Relaxed surfaces of GaTe3Sr4As2Na (Cccm)

Miller indices refer to the conventional cell with roughly a = 6.6 Å, b = 32.5 Å, c = 13.1 Å. A slab's termination, or an adsorbate's site, needn't be the most stable one. Unless it was free, the lattice is the bulk crystal's, which may come from another functional.

A (010) slab (8 As, 4 Ga, 4 Na, 16 Sr and 12 Te atoms), relaxed in r2SCAN+rVV10 with the first 8 atoms held:
44
Lattice="6.5601 0 0 0 12.967 0 0 0 28.947" pbc="T T F"
Sr 3.117 0 14.42
Sr 0 3.242 14.357
Sr 3.444 6.484 14.42
Sr 0 9.725 14.357
Te 6.415 0 14.492
Te 3.28 3.242 14.5
Te 0.145 6.484 14.492
Te 3.28 9.725 14.5
Na 0 3.242 7.628
Na 0 9.725 7.628
Sr 3.833 0 7.979
Sr 2.728 6.484 7.979
As 0.533 0 8.15
As 6.027 6.484 8.15
As 3.28 3.242 8.232
As 3.28 9.725 8.232
Ga 1.65 1.8 9.619
Ga 4.91 4.684 9.619
Ga 4.91 8.283 9.619
Ga 1.65 11.167 9.619
As 0 3.242 10.992
As 0 9.725 10.992
As 2.824 0 11.06
As 3.736 6.484 11.06
Sr 6.052 0 11.281
Sr 0.508 6.484 11.281
Na 3.28 3.242 11.545
Na 3.28 9.725 11.545
Te 0 3.242 17.742
Te 0 9.725 17.742
Te 3.232 0 17.772
Sr 3.28 3.242 17.84
Te 3.328 6.484 17.772
Sr 3.28 9.725 17.84
Sr 6.513 0 17.851
Sr 0.047 6.484 17.851
Sr 0 3.242 21.036
Sr 0 9.725 21.036
Sr 3.26 0 21.059
Sr 3.3 6.484 21.059
Te 6.54 0 21.223
Te 3.28 3.242 21.22
Te 0.02 6.484 21.223
Te 3.28 9.725 21.22

A (100) slab (32 As, 16 Ga, 16 Na, 64 Sr and 48 Te atoms), relaxed in r2SCAN+rVV10:
176
Lattice="12.967 0 0 0 32.7228 0 0 0 28.5201" pbc="T T F"
Ga 1.928 8.192 8.946
Ga 4.555 24.531 8.946
Sr 6.494 6.471 9
As 0.243 9.643 8.966
As 6.241 23.08 8.966
Sr 12.957 26.252 9
Te 6.387 3.211 9.077
Te 9.806 12.914 9.111
Sr 0.091 13.108 9.149
Te 3.34 13.178 9.141
Te 6.501 16.29 9.13
Te 12.95 16.433 9.13
Te 3.144 19.545 9.141
Sr 6.393 19.615 9.149
Te 9.645 19.809 9.111
Te 0.097 29.511 9.077
Te 9.725 0 9.213
Na 10.08 9.725 9.16
Na 9.371 22.998 9.16
Te 3.242 0 9.256
Te 12.897 3.434 9.344
Sr 3.242 16.361 9.342
Sr 9.725 16.361 9.283
Te 6.553 29.289 9.344
Sr 12.951 0.085 9.412
Sr 9.622 3.425 9.449
Sr 9.828 29.298 9.449
Sr 6.499 32.637 9.412
Sr 3.162 3.308 9.481
As 9.477 6.69 9.505
Sr 6.576 12.867 9.451
Sr 12.875 19.855 9.451
As 9.974 26.032 9.505
Sr 3.322 29.415 9.481
As 3.368 6.591 9.678
As 3.115 26.131 9.678
Na 3.544 10.403 9.765
Na 2.94 22.319 9.765
As 6.432 9.551 9.951
As 0.052 23.172 9.951
Sr 12.396 6.565 10.05
Sr 7.054 26.158 10.05
Ga 8.261 8.135 11.049
Ga 11.19 24.588 11.049
Ga 4.746 8.173 11.231
Ga 1.738 24.55 11.231
Sr 0.118 9.868 12.158
Sr 6.365 22.854 12.158
As 6.436 6.662 12.265
As 0.047 26.061 12.265
Sr 6.44 3.352 12.446
Sr 9.776 12.895 12.449
Te 0.053 13.081 12.429
Te 6.431 19.642 12.429
Sr 9.674 19.828 12.449
Sr 0.043 29.371 12.446
Sr 3.299 13.002 12.53
Sr 6.49 16.349 12.497
Te 9.725 16.361 12.533
Sr 12.96 16.373 12.497
Sr 3.184 19.721 12.53
Sr 9.725 0 12.584
As 9.795 9.553 12.57
Te 3.242 16.361 12.603
As 9.656 23.17 12.57
Te 0.002 0.027 12.668
Sr 3.242 0 12.658
Te 9.693 3.248 12.689
Te 3.208 3.263 12.72
Na 9.457 6.181 12.744
Te 6.537 13.079 12.712
Te 12.914 19.644 12.712
Na 9.994 26.542 12.744
Te 3.275 29.46 12.72
Te 9.758 29.475 12.689
Te 6.481 32.696 12.668
Sr 12.937 3.4 12.766
Na 3.209 6.216 12.798
As 3.294 9.594 12.751
As 3.189 23.129 12.751
Na 3.275 26.507 12.798
Sr 6.514 29.322 12.766
As 0.03 6.725 13.132
As 6.454 25.998 13.132
Sr 6.608 9.879 13.165
Sr 12.843 22.844 13.165
Ga 11.163 8.149 14.177
Ga 8.287 24.573 14.177
Ga 1.804 8.212 14.343
Ga 4.68 24.511 14.343
Sr 6.359 6.482 15.355
As 12.937 9.636 15.388
As 6.513 23.086 15.388
Sr 0.124 26.241 15.355
Na 9.758 10.146 15.722
Na 9.692 22.577 15.722
Te 6.43 3.282 15.808
As 9.673 6.768 15.769
Na 3.51 10.18 15.776
Sr 0.03 12.961 15.755
Te 3.274 13.114 15.831
Te 9.759 13.099 15.801
Te 3.209 19.609 15.831
Te 9.692 19.624 15.801
Sr 6.453 19.762 15.755
Na 2.973 22.542 15.776
As 9.778 25.955 15.769
Te 0.053 29.44 15.808
Te 9.725 0 15.918
As 3.172 6.809 15.95
Te 12.965 16.334 15.852
Sr 3.242 16.361 15.936
Te 6.486 16.389 15.852
Sr 9.725 16.361 15.862
As 3.311 25.914 15.95
Te 3.242 0 15.987
Sr 6.477 0.012 16.023
Sr 9.668 3.36 15.99
Sr 9.783 29.363 15.99
Sr 0.007 32.711 16.023
Te 12.914 3.28 16.092
Sr 3.191 3.466 16.072
Sr 6.527 13.01 16.074
Sr 12.924 19.713 16.074
Sr 3.293 29.257 16.072
Te 6.537 29.443 16.092
As 6.531 9.7 16.255
As 12.92 23.023 16.255
Sr 12.849 6.493 16.362
Sr 6.602 26.23 16.362
Ga 8.221 8.188 17.289
Ga 11.229 24.534 17.289
Ga 4.706 8.226 17.471
Ga 1.777 24.497 17.471
Sr 0.571 9.797 18.47
Sr 5.913 22.926 18.47
As 6.535 6.81 18.569
As 12.915 25.913 18.569
Na 9.423 5.958 18.755
As 9.599 9.77 18.842
As 9.852 22.953 18.842
Na 10.027 26.765 18.755
As 3.49 9.671 19.015
Sr 9.805 13.053 19.04
Sr 9.645 19.669 19.04
As 2.993 23.052 19.015
Sr 6.391 3.494 19.07
Sr 3.345 12.936 19.072
Sr 0.016 16.276 19.108
Sr 6.468 16.447 19.108
Sr 3.139 19.786 19.072
Sr 0.092 29.229 19.07
Sr 3.242 0 19.237
Sr 9.725 0 19.178
Te 0.07 12.928 19.176
Te 6.414 19.795 19.176
Te 3.242 16.361 19.307
Te 9.725 16.361 19.264
Te 6.466 0.071 19.39
Te 9.627 3.184 19.379
Sr 12.876 3.253 19.372
Te 3.161 3.447 19.409
Na 2.887 6.636 19.36
Te 6.58 13.15 19.443
Te 12.87 19.573 19.443
Na 3.596 26.086 19.36
Te 3.322 29.276 19.409
Sr 6.574 29.469 19.372
Te 9.823 29.539 19.379
Te 0.017 32.652 19.39
Sr 6.473 9.89 19.52
Sr 0.01 22.832 19.52
As 12.724 6.719 19.554
Ga 11.039 8.17 19.574
Ga 8.412 24.553 19.574
As 6.726 26.004 19.554

A (010) slab (8 As, 4 Ga, 4 Na, 16 Sr and 12 Te atoms), relaxed in r2SCAN+rVV10 with the first 12 atoms held:
44
Lattice="6.5601 0 0 0 12.967 0 0 0 28.4598" pbc="T T F"
Ga 1.64 1.794 12.579
Ga 4.92 4.689 12.579
Ga 4.92 8.278 12.579
Ga 1.64 11.173 12.579
As 2.783 0 14.03
As 0 3.242 13.954
As 3.777 6.484 14.03
As 0 9.725 13.954
Sr 6.021 0 14.238
Sr 0.539 6.484 14.238
Na 3.28 3.242 14.5
Na 3.28 9.725 14.5
Te 3.466 0 7.637
Te 0 3.242 7.57
Te 3.094 6.484 7.637
Te 0 9.725 7.57
Sr 0.212 0 7.89
Sr 6.348 6.484 7.89
Sr 3.28 3.242 8.004
Sr 3.28 9.725 8.004
Na 0 3.242 10.579
Na 0 9.725 10.579
Sr 3.81 0 10.885
Sr 2.75 6.484 10.885
As 0.493 0 11.139
As 6.067 6.484 11.139
As 3.28 3.242 11.224
As 3.28 9.725 11.224
Sr 0 3.242 17.326
Sr 0 9.725 17.326
Sr 3.104 0 17.413
Te 6.401 0 17.448
Te 0.159 6.484 17.448
Sr 3.456 6.484 17.413
Te 3.28 3.242 17.45
Te 3.28 9.725 17.45
Sr 6.499 0 20.714
Sr 3.28 3.242 20.701
Sr 0.061 6.484 20.714
Sr 3.28 9.725 20.701
Te 3.219 0 20.827
Te 0 3.242 20.768
Te 3.341 6.484 20.827
Te 0 9.725 20.768

A (001) slab (16 As, 8 Ga, 8 Na, 32 Sr and 24 Te atoms), relaxed in r2SCAN+rVV10 with the first 42 atoms held:
88
Lattice="13.1201 0 0 -3.28 16.3614 0 0 0 28.367" pbc="T T F"
Te 0 0 12.389
Sr 3.28 0 12.389
Te 6.56 0 12.389
Sr 9.84 0 12.389
Te 3.425 3.309 12.389
Te 9.985 3.309 12.389
Sr 0.163 3.382 12.389
Sr 6.724 3.382 12.389
Sr 3.819 6.522 12.389
Sr 10.379 6.522 12.389
As 0.497 6.73 12.389
As 7.057 6.73 12.389
As 2.783 9.631 12.389
As 9.343 9.631 12.389
Sr -0.539 9.84 12.389
Sr 6.021 9.84 12.389
Sr 3.117 12.979 12.389
Sr 9.677 12.979 12.389
Te -0.145 13.052 12.389
Te 6.415 13.052 12.389
Ga 1.64 8.181 14.184
Ga 8.2 8.181 14.184
Sr 0 0 15.631
Te 3.28 0 15.631
Sr 6.56 0 15.631
Te 9.84 0 15.631
Te 0 3.302 15.631
Te 6.56 3.302 15.631
Sr 3.28 3.445 15.631
Sr 9.84 3.445 15.631
Na 0 6.26 15.631
Na 6.56 6.26 15.631
As 3.28 6.806 15.631
As 9.84 6.806 15.631
As 0 9.555 15.631
As 6.56 9.555 15.631
Na 3.28 10.102 15.631
Na 9.84 10.102 15.631
Sr 0 12.916 15.631
Sr 6.56 12.916 15.631
Te 3.28 13.06 15.631
Te 9.84 13.06 15.631
Na 0.634 6.252 8.222
Na 9.207 10.11 8.222
Te 3.285 0.024 9.007
Te 0.016 3.342 8.982
Te 6.608 3.413 9.025
Na 6.124 6.601 9.006
Na 3.716 9.76 9.006
Te 3.233 12.948 9.025
Te 9.824 13.019 8.982
Te 6.555 16.338 9.007
Sr 0 0 9.129
Sr 6.56 0 9.138
Sr 9.869 3.326 9.142
Sr -0.029 13.035 9.142
Sr 3.32 3.458 9.17
As 9.682 6.821 9.203
As 0.159 9.54 9.203
Sr 6.52 12.903 9.17
As 3.222 6.739 9.308
As 6.618 9.623 9.308
Ga -1.64 8.181 9.398
Ga 1.704 8.081 10.656
Ga 8.136 8.28 10.656
Ga -1.64 8.181 16.973
Ga 4.92 8.181 16.983
Sr 2.614 6.437 18.584
As -0.413 6.661 18.606
As 10.253 9.7 18.606
Sr 7.226 9.925 18.584
As 6.182 6.726 18.701
As 3.658 9.636 18.701
Sr 6.404 3.318 18.848
Sr -0.198 3.405 18.831
Sr 9.597 6.58 18.836
Sr 0.243 9.782 18.836
Sr 3.436 13.043 18.848
Sr 10.038 12.957 18.831
Sr 9.854 0.011 18.866
Sr -0.014 16.351 18.866
Te 0 0 19.029
Te 6.56 0 19.038
Te 3.137 3.301 19.036
Te 6.703 13.061 19.036
Te 9.661 3.32 19.055
Te 0.179 13.042 19.055
Ga 4.92 8.181 20.191

A (110) slab (16 As, 8 Ga, 8 Na, 32 Sr and 24 Te atoms), relaxed in r2SCAN+rVV10 with the first 33 atoms held:
88
Lattice="12.967 0 0 0 16.6869 0 0 0 28.0886" pbc="T T F"
Ga 1.794 7.699 12.146
Ga 11.173 7.699 12.146
Sr 0 16.042 12.146
Te 3.242 16.042 12.146
Sr 6.484 16.042 12.146
Te 9.725 16.042 12.146
Te 6.484 2.629 12.655
Sr 3.242 2.733 12.824
Sr 9.725 2.733 12.824
Te 0 2.572 12.939
Sr 6.484 5.856 12.9
As 3.242 6.029 13.484
As 9.725 6.029 13.484
As 0 8.897 13.552
Sr 0 5.644 13.957
Na 3.242 9.26 14.132
Na 9.725 9.26 14.132
As 6.484 8.701 14.527
Sr 0 12.113 14.537
Te 3.242 12.16 14.714
Te 9.725 12.16 14.714
Sr 6.484 12.049 14.858
Ga 4.689 7.054 15.362
Ga 8.278 7.054 15.362
Te 0 15.397 15.362
Sr 3.242 15.397 15.362
Te 6.484 15.397 15.362
Sr 9.725 15.397 15.362
Sr 6.484 2.059 15.867
Te 3.242 1.948 16.011
Te 9.725 1.948 16.011
Sr 0 1.995 16.188
As 6.484 5.407 16.198
Na 3.618 10.578 7.949
Na 9.349 10.578 7.949
Te 3.18 13.519 8.073
Te 9.787 13.519 8.073
Sr 0 13.928 8.265
Sr 6.484 13.378 8.397
As 6.484 10.218 8.482
Te 6.484 -0.001 8.794
Te 0 0.293 8.869
Ga 4.93 8.246 8.879
Ga 8.037 8.246 8.879
Sr 3.262 0.071 8.991
Sr 9.705 0.071 8.991
Sr 6.484 3.33 9.439
Te 3.226 3.275 9.488
Te 9.741 3.275 9.488
Sr 0 3.513 9.804
As 6.484 6.602 10.012
Na 3.487 6.125 10.316
Na 9.48 6.125 10.316
Sr 0 9.659 10.462
As 0 6.524 10.796
As 3.233 9.34 10.788
As 9.734 9.34 10.788
Te 0 12.818 11.292
Sr 3.252 12.652 11.388
Sr 9.715 12.652 11.388
Sr 6.484 9.534 11.532
Te 6.484 12.79 11.61
Na 3.088 4.82 16.471
Na 9.879 4.82 16.471
Sr 0 8.565 16.629
As 3.327 8.258 17.13
As 9.64 8.258 17.13
As 0 5.479 17.151
Sr 6.484 8.468 17.651
Te 0 11.513 17.901
Sr 3.231 11.507 17.896
Sr 9.736 11.507 17.896
Te 6.484 11.6 18.221
Sr 0 14.713 18.54
Ga 2.392 6.53 18.616
Ga 10.575 6.53 18.616
Sr 6.484 14.866 18.571
Te 3.244 14.77 18.692
Te 9.723 14.77 18.692
Sr 3.244 1.496 19.183
Sr 9.723 1.496 19.183
As 0 7.081 19.183
Te 6.484 1.387 19.255
Sr 6.484 4.571 19.273
Te 0 1.145 19.445
As 3.334 4.651 19.663
As 9.633 4.651 19.663
Sr 0 4.257 20.056

A (110) slab (16 As, 8 Ga, 8 Na, 32 Sr and 24 Te atoms), relaxed in r2SCAN+rVV10 with the first 33 atoms held:
88
Lattice="12.967 0 0 0 16.6869 0 0 0 28.0886" pbc="T T F"
Ga 1.794 7.699 12.146
Ga 11.173 7.699 12.146
Sr 0 16.042 12.146
Te 3.242 16.042 12.146
Sr 6.484 16.042 12.146
Te 9.725 16.042 12.146
Te 6.484 2.629 12.655
Sr 3.242 2.733 12.824
Sr 9.725 2.733 12.824
Te 0 2.572 12.939
Sr 6.484 5.856 12.9
As 3.242 6.029 13.484
As 9.725 6.029 13.484
As 0 8.897 13.552
Sr 0 5.644 13.957
Na 3.242 9.26 14.132
Na 9.725 9.26 14.132
As 6.484 8.701 14.527
Sr 0 12.113 14.537
Te 3.242 12.16 14.714
Te 9.725 12.16 14.714
Sr 6.484 12.049 14.858
Ga 4.689 7.054 15.362
Ga 8.278 7.054 15.362
Te 0 15.397 15.362
Sr 3.242 15.397 15.362
Te 6.484 15.397 15.362
Sr 9.725 15.397 15.362
Sr 6.484 2.059 15.867
Te 3.242 1.948 16.011
Te 9.725 1.948 16.011
Sr 0 1.995 16.188
As 6.484 5.407 16.198
Na 3.587 10.544 7.955
Na 9.38 10.544 7.955
Te 3.182 13.492 8.082
Te 9.785 13.492 8.082
Sr 0 13.913 8.266
As 6.484 10.14 8.382
Sr 6.484 13.334 8.402
Te 6.484 16.659 8.789
Te 0 0.281 8.864
Ga 4.927 8.21 8.862
Ga 8.04 8.21 8.862
Sr 3.262 0.055 8.989
Sr 9.705 0.055 8.989
Sr 6.484 3.3 9.433
Te 3.226 3.262 9.486
Te 9.741 3.262 9.486
Sr 0 3.503 9.803
As 6.484 6.563 9.957
Na 3.45 6.117 10.305
Na 9.517 6.117 10.305
Sr 0 9.664 10.479
As 0 6.523 10.792
As 3.232 9.329 10.791
As 9.735 9.329 10.791
Te 0 12.823 11.297
Sr 3.25 12.652 11.398
Sr 9.717 12.652 11.398
Sr 6.484 9.535 11.496
Te 6.484 12.791 11.618
Na 3.085 4.82 16.469
Na 9.882 4.82 16.469
Sr 0 8.566 16.628
As 0 5.48 17.147
As 3.329 8.258 17.134
As 9.638 8.258 17.134
Sr 6.484 8.466 17.654
Te 0 11.514 17.898
Sr 3.23 11.506 17.893
Sr 9.737 11.506 17.893
Te 6.484 11.599 18.219
Sr 0 14.711 18.541
Ga 2.395 6.528 18.619
Ga 10.572 6.528 18.619
Sr 6.484 14.863 18.572
Te 3.245 14.767 18.693
Te 9.722 14.767 18.693
Sr 3.244 1.489 19.184
Sr 9.723 1.489 19.184
As 0 7.078 19.181
Te 6.484 1.384 19.253
Sr 6.484 4.568 19.272
Te 0 1.14 19.444
As 3.334 4.644 19.654
As 9.633 4.644 19.654
Sr 0 4.253 20.049
